Relaxed structures: amorphous Ge28Sn6Te45Se21

A learned potential made each cell by melting and quenching, and DFT then relaxed it at 0 K.

A cell of the glass, with its volume free (28 Ge, 21 Se, 6 Sn and 45 Te atoms), relaxed in r2SCAN+rVV10:
100
Lattice="14.8442 0 0 0 14.8442 0 0 0 14.8442" pbc="T T T"
Te 6.526 2.164 0.091
Te 9.309 5.112 0.193
Ge 8.848 7.753 0.191
Te 3.119 0.137 0.333
Te 3.787 10.997 0.272
Te 11.323 8.412 0.381
Te 13.921 5.282 0.517
Te 1.856 2.624 0.574
Te 8.375 11.335 0.631
Te 12.57 11.902 1.054
Sn 8.38 14.366 1.564
Te 11.798 1.318 1.725
Te 4.36 5.694 1.795
Te 1.594 11.539 1.85
Te 14.744 7.353 2.205
Ge 2.696 7.811 2.183
Sn 10.447 10.344 2.49
Te 5.583 13.501 2.592
Te 7.993 7.958 2.717
Sn 7.817 4.717 2.848
Ge 12.09 13.79 2.805
Te 5.452 8.987 3.135
Se 8.205 2.004 3.367
Te 10.692 5.055 3.603
Ge 10.476 2.477 3.73
Te 3.992 3.613 3.672
Se 14.548 2.07 3.869
Te 6.874 11.408 3.859
Te 9.87 13.279 3.989
Sn 0.834 5.064 4.09
Te 2.892 0.035 4.287
Te 2.69 10.531 4.292
Te 13.984 12.914 4.465
Ge 10.551 8.283 5.027
Ge 0.481 0.228 5.159
Se 12.896 9.011 5.571
Ge 3.448 12.722 5.596
Se 6.545 5.637 5.691
Te 2.494 6.969 5.676
Ge 4.208 5.004 5.893
Ge 13.491 2.544 5.986
Te 11.109 1.509 6.058
Te 7.353 14.688 6.112
Ge 5.826 12.316 6.211
Te 13.692 5.108 6.317
Te 9.365 10.306 6.571
Te 4.484 9.647 6.761
Ge 11.933 10.35 7.239
Se 14.816 1.061 7.338
Te 5.235 1.229 7.303
Te 10.142 6.525 7.306
Te 12.669 12.809 7.528
Se 2.307 12.861 7.715
Ge 7.641 5.964 7.78
Te 3.366 3.841 8.01
Sn 1.218 5.901 8.245
Ge 8.661 13.565 8.274
Ge 2.847 10.643 8.492
Te 6.555 11.875 8.7
Se 7.852 3.831 8.829
Se 0.863 9.293 8.869
Ge 9.577 8.687 8.958
Te 6.287 7.705 9.219
Se 12.002 9.3 9.344
Se 11.685 3.549 9.367
Sn 4.892 14.312 9.652
Se 0.424 3.139 9.9
Te 7.668 0.607 10.023
Ge 11.795 12.626 10.024
Ge 9.635 4.272 10.355
Se 12.212 0.125 10.598
Se 1.245 14.226 10.759
Te 9.44 11.616 10.917
Ge 13.34 3.963 11.032
Te 3.028 6.65 10.959
Te 3.621 10.78 10.989
Ge 1.741 8.971 11.099
Se 13.434 6.305 11.241
Se 9.726 6.498 11.231
Te 4.017 2.246 11.39
Ge 1.469 1.619 11.455
Ge 7.368 6.943 11.49
Se 13.398 11.681 11.581
Ge 13.966 13.94 11.821
Ge 8.432 13.849 11.959
Se 9.481 2.759 12.166
Se 6.099 5.047 12.23
Se 2.052 5.37 12.963
Te 6.073 13.211 13.006
Te 0.004 9.042 13.076
Se 13.007 3.009 13.198
Ge 14.793 6.456 13.188
Te 7.406 8.947 13.16
Ge 4.95 0.748 13.403
Ge 7.754 3.852 13.396
Ge 0.214 1.813 13.576
Te 10.194 14.531 13.741
Ge 10.582 11.785 13.91
Se 14.217 14.508 14.122
Te 3.503 8.288 14.52

A cell of the glass, with its volume free (28 Ge, 21 Se, 6 Sn and 45 Te atoms), relaxed in r2SCAN+rVV10:
100
Lattice="14.8197 0 0 0 14.8197 0 0 0 14.8197" pbc="T T T"
Ge 5.888 8.172 0.064
Te 9.768 13.18 0.201
Ge 11.694 8.922 0.619
Se 3.747 13.469 0.624
Te 9.08 2.51 0.758
Ge 2.38 0.559 0.868
Se 14.506 4.046 0.871
Te 11.115 5.958 0.926
Te 12.242 11.82 1.102
Ge 10.995 0.565 1.344
Ge 9.255 9.2 1.41
Se 0.239 14.771 1.745
Se 3.485 2.314 2.01
Sn 6.131 11.208 2.023
Ge 13.447 5.812 2.093
Te 6.395 14.361 2.145
Te 8.468 6.827 2.237
Ge 2.766 7.434 2.422
Te 14.761 8.093 2.383
Te 5.813 7.946 2.641
Ge 8.487 2.402 3.401
Te 8.681 10.887 3.382
Te 8.76 14.639 3.736
Te 6.322 3.832 3.864
Te 12.057 11.484 3.863
Ge 3.148 1.433 4.203
Se 10.29 3.752 4.298
Se 13.355 4.976 4.309
Te 2.76 9.453 4.368
Te 3.111 13.634 4.356
Te 3.085 5.52 4.477
Sn 11.102 8.181 4.549
Te 14.651 12.219 4.545
Te 12.086 0.724 4.609
Te 0.797 2.3 4.755
Sn 0.343 6.899 5.071
Ge 5.009 2.357 5.595
Te 6.391 11.263 5.58
Te 9.688 6.042 5.942
Se 6.145 7.253 5.867
Ge 3.728 7.606 5.925
Ge 11.881 2.939 6.091
Ge 13.578 14.04 6.1
Se 6.142 0.353 6.265
Ge 4.055 14.042 6.726
Te 13.099 8.194 6.765
Ge 0.404 0.954 6.932
Ge 7.14 9.186 6.999
Te 9.72 8.764 7.145
Se 11.773 12.751 7.134
Ge 12.401 5.53 7.228
Ge 6.778 5.154 7.388
Te 4.424 3.759 7.685
Te 0.308 4.834 7.795
Te 4.661 11.748 7.817
Sn 1.716 10.644 8.038
Te 2.516 7.736 8.253
Te 2.407 0.32 8.426
Te 10.758 1.969 8.428
Te 8.009 2.302 8.372
Se 14.083 2.502 8.407
Te 8.343 13.004 8.813
Te 6.231 9.329 9.384
Ge 12.289 12.313 9.386
Te 11.372 4.704 9.75
Te 6.785 6.52 9.789
Se 5.518 0.61 10.147
Se 12.206 7.269 10.12
Te 13.862 10.346 10.199
Te 13.709 14.352 10.256
Sn 0.187 6.649 10.438
Te 9.998 11.511 10.401
Te 7.971 3.896 10.694
Te 2.715 11.644 10.69
Ge 7.408 14.13 10.965
Se 3.826 3.791 11.283
Ge 0.309 12.359 11.28
Ge 5.839 2.524 11.573
Se 0.214 4.27 11.695
Te 3.484 7.945 11.688
Te 9.388 0.794 11.848
Ge 12.039 7.157 12.499
Se 6.568 12.731 12.653
Ge 11.215 13.759 12.659
Sn 4.189 14.114 12.731
Ge 4.142 5.641 12.79
Te 11.007 4.844 12.883
Se 10.814 9.074 13.135
Se 1.63 1.337 13.524
Te 14.469 7.699 13.47
Se 0.031 12.442 13.643
Te 12.428 1.233 13.732
Se 5.62 1.649 13.81
Ge 0.534 5.235 13.805
Te 6.526 5.855 13.832
Te 3.631 9.247 14.131
Ge 14.62 14.776 14.234
Ge 7.692 0.316 14.575
Se 7.548 9.937 14.589
Se 2.759 5.207 14.68

A cell of the glass, with its volume free (28 Ge, 21 Se, 6 Sn and 45 Te atoms), relaxed in r2SCAN+rVV10:
100
Lattice="14.7385 0 0 0 14.7385 0 0 0 14.7385" pbc="T T T"
Ge 0.826 2.65 0.557
Te 6.742 8.692 0.55
Te 4.84 3.475 0.887
Te 12.169 5.034 0.865
Se 1.418 8.293 1.012
Te 13.59 1.154 1.19
Se 8.499 11.554 1.352
Ge 13.657 11.186 1.522
Te 8.795 2.586 1.691
Te 4.563 10.602 1.744
Ge 1.736 10.727 1.705
Te 9.373 5.711 1.829
Se 5.804 14.426 1.948
Se 12.423 9.008 1.953
Te 2.685 2.812 2.514
Te 9.922 0.205 2.562
Te 4.597 6.489 2.646
Ge 14.54 8.162 2.672
Ge 7.806 13.406 2.684
Te 1.955 13.736 2.701
Sn 6.296 2.221 3.2
Se 12.692 12.671 3.262
Ge 2.466 5.264 3.592
Te 14.557 5.757 3.694
Ge 4.902 8.937 3.691
Ge 4.415 13.123 3.841
Te 7.506 8.89 4.143
Te 11.233 6.859 4.273
Te 0.72 9.791 4.54
Se 7.141 4.912 4.689
Te 14.681 2.084 4.794
Te 11.214 4.202 4.96
Ge 13.523 11.454 5.079
Ge 1.465 14.645 5.066
Te 7.383 13.026 5.333
Te 10.908 0.911 5.513
Se 3.112 4.29 5.796
Te 4.17 10.218 5.902
Te 3.834 0.14 6.005
Ge 6.78 10.494 6.041
Ge 8.89 4.052 6.131
Te 11.322 10.252 6.087
Ge 10.219 12.992 6.118
Ge 5.471 4.708 6.428
Se 8.468 1.705 6.453
Te 12.64 7.847 6.648
Te 14.662 13.167 6.726
Ge 2.703 6.687 6.775
Ge 14.212 2.546 7.329
Te 5.241 6.863 7.738
Te 5.931 2.569 7.932
Te 13.851 5.145 7.874
Te 11.882 1.719 8.086
Te 8.988 5.521 8.289
Sn 2.349 11.826 8.323
Te 7.514 10.08 8.418
Se 0.864 9.602 8.497
Se 10.263 13.298 8.468
Se 1.019 1.456 8.732
Sn 10.353 10.684 8.984
Te 1.631 5.591 9.067
Ge 13.966 14.527 9.509
Ge 2.529 8.233 9.643
Ge 7.402 3.952 9.665
Se 7.321 13.332 10.117
Se 4.41 10.762 10.412
Te 9.242 2.281 10.521
Se 1.302 13.181 10.464
Te 13.316 10.673 10.562
Te 12.724 7.755 10.67
Te 12.386 4.655 10.961
Te 3.741 0.111 11.107
Se 3.802 4.778 11.305
Se 6.469 7.647 11.28
Ge 5.331 12.805 11.32
Ge 6.097 5.235 11.436
Ge 7.786 0.425 11.594
Sn 0.276 3.216 11.595
Te 13.082 1.012 11.893
Se 1.792 8.28 12.057
Sn 9.161 6.156 12.304
Te 9.196 10.396 12.252
Te 5.696 1.653 12.41
Ge 0.076 12.322 12.505
Ge 3.633 9.838 12.595
Ge 11.814 10.522 12.734
Te 10.943 3.954 13.328
Ge 5.194 7.948 13.317
Se 9.242 14.445 13.378
Se 7.165 4.726 13.487
Sn 3.07 6.158 13.513
Te 12.751 8.163 13.465
Se 5.869 12.356 13.611
Se 2.013 1.407 13.68
Ge 8.249 12.33 13.81
Ge 14.697 14.654 13.769
Te 2.395 11.798 13.869
Te 0.053 4.884 14.232
Te 12.064 12.419 14.482
Te 9.44 7.844 14.71

A cell of the glass, with its volume free (28 Ge, 21 Se, 6 Sn and 45 Te atoms), relaxed in r2SCAN+rVV10:
100
Lattice="14.6669 0 0 0 14.6669 0 0 0 14.6669" pbc="T T T"
Te 8.813 5.023 0.002
Te 1.532 3.352 0.224
Ge 8.856 12.944 0.242
Te 12.053 11.127 0.669
Ge 11.313 5.135 0.826
Te 9.038 7.9 0.851
Te 10.237 0.521 1.083
Ge 0.537 6.245 1.19
Te 5.15 4.463 1.447
Te 0.515 9.029 1.468
Te 2.597 13.651 1.468
Te 12.33 2.836 1.593
Ge 3.097 6.208 1.611
Ge 2.983 10.339 1.81
Te 9.547 10.839 1.818
Se 5.968 1.041 2.242
Se 11.106 6.96 2.354
Te 4.681 8.191 2.462
Se 6.111 11.851 2.698
Ge 4.78 13.774 2.899
Te 8.522 3.299 2.975
Te 13.509 13.437 2.971
Ge 4.549 2.694 3.273
Se 2.17 2.157 3.516
Te 14.057 5.789 3.585
Ge 1.364 13.033 3.709
Te 8.127 5.785 4.059
Ge 0.468 8.518 4.147
Se 2.388 10.861 4.189
Te 9.323 13.872 4.441
Te 12.86 9.937 4.638
Te 13.236 0.877 4.694
Se 3.888 7.098 4.763
Te 7.397 8.905 4.843
Sn 1.757 4.763 4.977
Se 4.481 14.245 5.241
Ge 2.125 0.259 5.27
Ge 5.773 5.606 5.253
Sn 5.597 11.321 5.335
Te 8.804 1.75 5.388
Se 5.119 3.316 5.51
Te 11.454 4.163 6.074
Te 11.402 6.943 6.065
Ge 9.576 10.05 6.497
Te 8.177 12.542 6.617
Te 12.076 14.212 6.829
Ge 13.76 10.38 7.003
Se 0.813 12.081 7.017
Ge 6.626 8.376 7.289
Te 14.6 4.478 7.45
Se 6.157 6.046 7.572
Se 4.446 9.348 7.726
Se 0.483 8.625 7.753
Te 1.573 1.101 7.902
Ge 14.384 13.925 8.038
Ge 9.627 4.603 8.054
Sn 13.175 6.927 8.235
Se 4.797 13.079 8.432
Se 8.398 9.228 8.55
Te 11.728 10.907 8.638
Te 9.31 1.894 8.714
Te 2.295 5.449 8.778
Te 5.289 2.086 9.05
Ge 4.56 10.958 9.495
Ge 12.171 2.123 9.652
Te 11.698 4.829 9.886
Ge 12.282 8.769 10.206
Se 13.858 13.295 10.296
Ge 4.961 14.52 10.304
Ge 7.465 2.727 10.407
Te 2.194 10.606 10.538
Te 0.321 2.563 10.606
Te 8.997 13.403 10.577
Te 7.643 5.291 10.659
Te 1.039 6.477 10.962
Se 5.049 7.557 11.004
Se 6.337 10.937 11.042
Ge 0.518 0.182 11.515
Te 10.066 8.478 11.672
Se 4.059 3.919 11.919
Ge 6.884 14.208 11.901
Te 10.925 2.026 12.103
Ge 10.067 5.646 12.076
Te 13.836 9.614 12.134
Te 3.039 14.352 12.124
Ge 5.209 9.38 12.472
Se 7.202 1.807 12.629
Te 10.461 12.299 12.732
Ge 2.182 4.991 12.9
Sn 5.697 6.004 13.06
Te 3.026 10.641 13.144
Sn 13.592 2.898 13.448
Te 12.884 5.85 13.496
Ge 11.576 14.626 13.542
Ge 11.923 8.625 13.813
Se 3.103 6.954 13.95
Sn 4.211 2.138 14.007
Te 14.19 14.431 13.968
Te 6.349 12.928 14.118
Se 6.297 8.786 14.49

A cell of the glass, with its volume free (28 Ge, 21 Se, 6 Sn and 45 Te atoms), relaxed in r2SCAN+rVV10:
100
Lattice="14.7808 0 0 0 14.7808 0 0 0 14.7808" pbc="T T T"
Ge 5.079 11.228 0.2
Te 10.015 0.338 0.363
Ge 4.461 4.328 0.395
Sn 0.797 5.282 0.355
Te 0.099 9.295 0.424
Ge 4.64 0.659 0.836
Ge 1.71 12.625 0.933
Te 8.322 2.529 0.967
Te 6.992 9.13 1.009
Ge 12.514 10.304 0.993
Ge 12.405 1.917 1.436
Se 12.983 12.587 1.405
Te 8.456 11.454 1.493
Te 6.577 5.363 1.559
Se 3.426 2.586 1.698
Te 3.374 10.684 2.27
Te 0.015 3.721 2.585
Se 11.444 9.13 2.701
Te 11.219 5.821 2.777
Te 5.971 14.25 2.768
Se 2.986 6.681 3.102
Te 1.803 14.249 3.145
Te 10.62 3.184 3.494
Ge 3.92 12.838 3.623
Te 13.154 14.746 3.569
Ge 5.295 6.332 3.699
Te 6.526 8.716 4.062
Te 10.293 14.774 4.123
Ge 13.365 5.373 4.204
Te 8.141 11.688 4.234
Te 14.408 7.786 4.421
Te 7.767 3.617 4.57
Sn 11.179 11.032 4.667
Ge 1.562 2.183 4.891
Sn 9.108 6.706 5.009
Ge 1.871 6.701 5.187
Se 13.878 1.652 5.442
Te 5.175 4.599 5.625
Te 14.373 11.655 5.722
Te 5.76 0.948 5.798
Se 4.202 11.905 5.802
Se 10.621 8.821 6.248
Te 1.61 4.462 6.542
Te 10.183 0.647 6.753
Ge 9.036 3.025 6.819
Sn 13.402 4.181 6.753
Te 2.992 8.376 6.823
Te 6.828 7.662 6.914
Ge 4.226 13.967 6.932
Te 1.759 0.178 7.13
Te 10.383 5.219 7.328
Ge 8.755 9.246 7.711
Te 13.547 7.099 7.781
Te 8.081 11.755 7.902
Ge 14.647 10.949 8.099
Ge 0.855 8.661 8.239
Ge 5.835 1.299 8.397
Se 5.183 13.875 9.116
Te 8.07 2.338 9.227
Ge 8.079 5.99 9.193
Ge 2.237 1.542 9.33
Se 4.266 2.794 9.428
Se 0.553 3.22 9.441
Se 1.715 11.907 9.354
Te 12.467 10.976 9.495
Se 4.783 9.272 9.759
Te 13.059 14.341 9.863
Te 9.432 8.189 10.048
Se 11.753 3.356 10.115
Te 3.198 5.735 10.244
Ge 5.583 6.958 10.178
Te 8.879 12.005 10.513
Ge 13.654 1.994 10.633
Te 13.766 6.434 10.567
Te 1.43 7.849 10.815
Ge 0.546 13.406 10.763
Se 2.089 0.326 11.38
Te 8.565 4.762 11.949
Sn 13.737 9.867 11.922
Ge 5.283 9.688 12.019
Te 7.271 0.47 12.096
Ge 10.516 2.882 12.145
Te 6.743 11.894 12.341
Ge 9.945 0.34 12.418
Se 6.145 7.461 12.635
Ge 8.375 8.724 12.831
Se 0.235 12.209 12.798
Ge 14.013 2.542 13.025
Se 1.121 3.935 12.999
Se 5.139 3.437 13.109
Te 9.988 6.669 13.344
Se 3.436 10.115 13.403
Te 11.242 10.295 13.463
Sn 12.653 13.412 13.604
Se 12.078 3.727 13.888
Ge 6.378 1.7 14.172
Se 3.493 13.809 14.34
Te 13.527 7.003 14.407
Te 3.211 6.546 14.562
Te 14.512 0.684 14.755

A cell of the glass, with its volume free (28 Ge, 21 Se, 6 Sn and 45 Te atoms), relaxed in r2SCAN+rVV10:
100
Lattice="14.708 0 0 0 14.708 0 0 0 14.708" pbc="T T T"
Ge 0.332 3.197 0.052
Se 6.179 2.207 0.483
Ge 10.75 14.306 0.619
Te 6.691 13.167 0.704
Ge 6.608 4.575 0.842
Ge 9.227 6.924 0.863
Te 12.155 2.634 0.99
Se 0.37 5.583 1.091
Se 3.434 14.59 1.372
Ge 12.708 5.183 1.52
Se 8.824 4.698 1.668
Ge 0.986 14.648 1.656
Ge 8.43 10.742 1.784
Te 10.957 11.832 1.853
Ge 7.076 0.655 2.103
Te 3.898 9.949 2.152
Sn 3.722 2.562 2.299
Se 9.425 0.827 2.437
Te 0.155 12.448 2.595
Se 9.131 8.375 2.696
Te 0.674 2.165 2.934
Te 3.309 7.393 2.933
Te 5.673 5.908 2.966
Te 13.931 8.518 2.997
Se 12.012 5.201 3.823
Se 12.353 0.397 3.903
Se 6.057 1.355 4.095
Sn 10.159 13.554 4.238
Te 8.007 11.571 4.335
Sn 11.466 9.266 4.446
Se 1.134 5.267 4.629
Ge 13.818 6.561 4.64
Te 3.76 13.102 4.626
Ge 14.021 13.672 4.829
Te 1.189 10.347 5.37
Te 10.664 2.576 5.53
Ge 1.178 0.632 5.682
Sn 6.331 13.838 5.714
Te 8.707 4.493 5.849
Se 5.132 9.662 5.901
Te 12.359 11.817 5.926
Te 3.528 2.789 6.196
Sn 2.867 7.993 6.189
Te 8.853 8.113 6.369
Ge 1.238 3.93 6.642
Te 9.474 0.376 6.735
Te 5.299 5.704 6.715
Te 12.881 7.647 6.839
Ge 2.761 11.997 6.756
Se 14.328 2.259 6.852
Ge 6.405 8.061 7.187
Ge 14.064 10.155 7.406
Ge 9.92 5.957 7.755
Se 1.692 13.919 7.853
Ge 4.703 11.029 8.128
Te 8.663 10.818 8.165
Sn 6.769 2.769 8.254
Te 12.202 14.174 8.414
Te 5.477 0.098 8.491
Te 1.323 5.607 8.655
Ge 3.25 1.646 8.769
Ge 3.91 5.497 8.934
Te 2.667 9.466 9.015
Se 11.525 3.685 9.277
Te 11.295 9.644 9.291
Te 6.73 9.08 9.604
Te 14.577 13.146 9.701
Se 8.284 5.672 9.764
Ge 12.404 1.562 10.009
Se 4.647 3.568 10.079
Se 8.2 1.803 10.268
Te 8.486 12.574 10.428
Ge 9.47 3.726 10.536
Te 4.211 7.589 10.516
Te 0.167 1.97 10.842
Te 13.51 8.458 10.845
Ge 10.645 11.41 11.185
Te 4.753 12.213 11.547
Te 4.267 0.23 11.724
Te 9.505 7.749 11.688
Se 11.379 0.911 12.108
Te 13.907 4.218 12.172
Te 12.79 12.588 12.239
Ge 13.115 10.033 12.791
Se 9.69 4.124 12.878
Te 2.467 11.209 12.976
Te 6.281 5.343 13.076
Ge 11.732 3.012 13.163
Te 6.339 9.701 13.352
Te 10.439 9.895 13.395
Ge 7.714 7.434 13.6
Ge 0.602 7.195 13.665
Te 8.626 14.053 13.674
Ge 2.829 0.754 13.85
Se 3.055 7.168 13.93
Se 0.477 0.166 14.023
Te 3.008 3.377 13.978
Ge 3.857 9.383 14.284
Te 11.656 6.823 14.532
Te 0.142 9.729 14.671
